Relaxed point defects in SeTe7Na12Fe12O48 (R-3)

Each is one defect in a periodic cell, named by the atoms that it adds and removes. Nearby atoms may have rearranged, and its site needn't be the most stable one. Unless it was free, the lattice is the bulk crystal's, which may come from another functional.

One O vacancy (Fe12Na12O47SeTe7), relaxed in r2SCAN+rVV10:
79
Lattice="8.7829 5.0687 3.5981 -0.0019 10.1413 -3.5988 -8.7913 25.3561 -3.5952" pbc="T T T"
O -7.116 31.202 -5.837
O -5.417 27.483 -5.6
O -5.31 33.714 -5.122
O -4.292 24.674 -4.946
Fe -5.541 25.987 -4.489
Fe -2.211 27.881 -4.493
O -7.836 29.036 -4.462
Na -5.513 29.786 -4.481
O -3.759 31.459 -4.538
O -1.695 26.138 -4.1
O -2.869 34.035 -4.095
O -3.438 22.435 -3.796
Te -4.417 17.76 -3.587
O -3.54 28.559 -3.392
O 0.118 34.43 -3.383
O -4.564 19.615 -3.109
O 0.654 18.917 -3.009
O 0.848 21.572 -2.956
O -1.558 20.405 -2.949
O -2.706 12.859 -2.712
Fe 1.089 13.256 -2.694
Na -2.214 15.214 -2.701
Fe 1.096 17.123 -2.701
O -2.737 17.581 -2.667
Fe -3.321 20.935 -2.701
Fe -6.361 22.67 -2.718
O -1.002 23.983 -2.683
Na -3.295 24.742 -2.715
O -5.065 26.353 -2.719
Na 1.09 28.538 -2.676
Na -2.178 30.403 -2.683
Na 1.082 32.32 -2.688
O -1.479 9.968 -2.457
O 0.685 11.472 -2.473
O 2.848 13.714 -2.282
O 0.113 26.425 -2.021
Te -0.007 5.067 -1.787
Te -0.01 20.287 -1.813
Te -4.39 27.898 -1.798
O -0.135 14.112 -1.585
O -2.851 26.857 -1.309
O -0.668 29.056 -1.133
O 1.502 30.537 -1.136
O -0.833 31.608 -1.06
Na 2.215 10.202 -0.898
Na -1.102 12.008 -0.928
O 5.081 14.23 -0.89
Na 3.288 15.833 -0.89
O 0.979 16.573 -0.931
Fe 6.619 17.721 -0.871
Fe 3.296 19.659 -0.881
O 2.694 22.999 -0.919
Fe -1.108 23.456 -0.906
Na 2.152 25.338 -0.908
Fe -1.086 27.289 -0.888
O 2.678 27.685 -0.947
Na -1.201 8.203 -0.819
O -0.856 18.995 -0.671
O 1.524 20.164 -0.666
O -0.683 21.659 -0.641
O 4.534 20.977 -0.466
O -0.152 6.128 -0.187
O 3.543 12.033 -0.204
Te 4.397 7.639 0.018
Te -0.01 15.206 -0.008
Se -0.026 30.444 -0.039
O 3.408 18.133 0.169
O 2.874 6.581 0.517
O 1.675 14.422 0.486
Na 5.497 10.802 0.907
O 7.817 11.538 0.903
Fe 2.2 12.688 0.898
Fe 5.54 14.572 0.886
O 3.745 9.174 0.956
O 4.29 15.884 1.316
O 5.312 6.952 1.572
Te 4.378 17.743 1.779
O 5.371 13.103 2.021
O 7.091 9.321 2.271
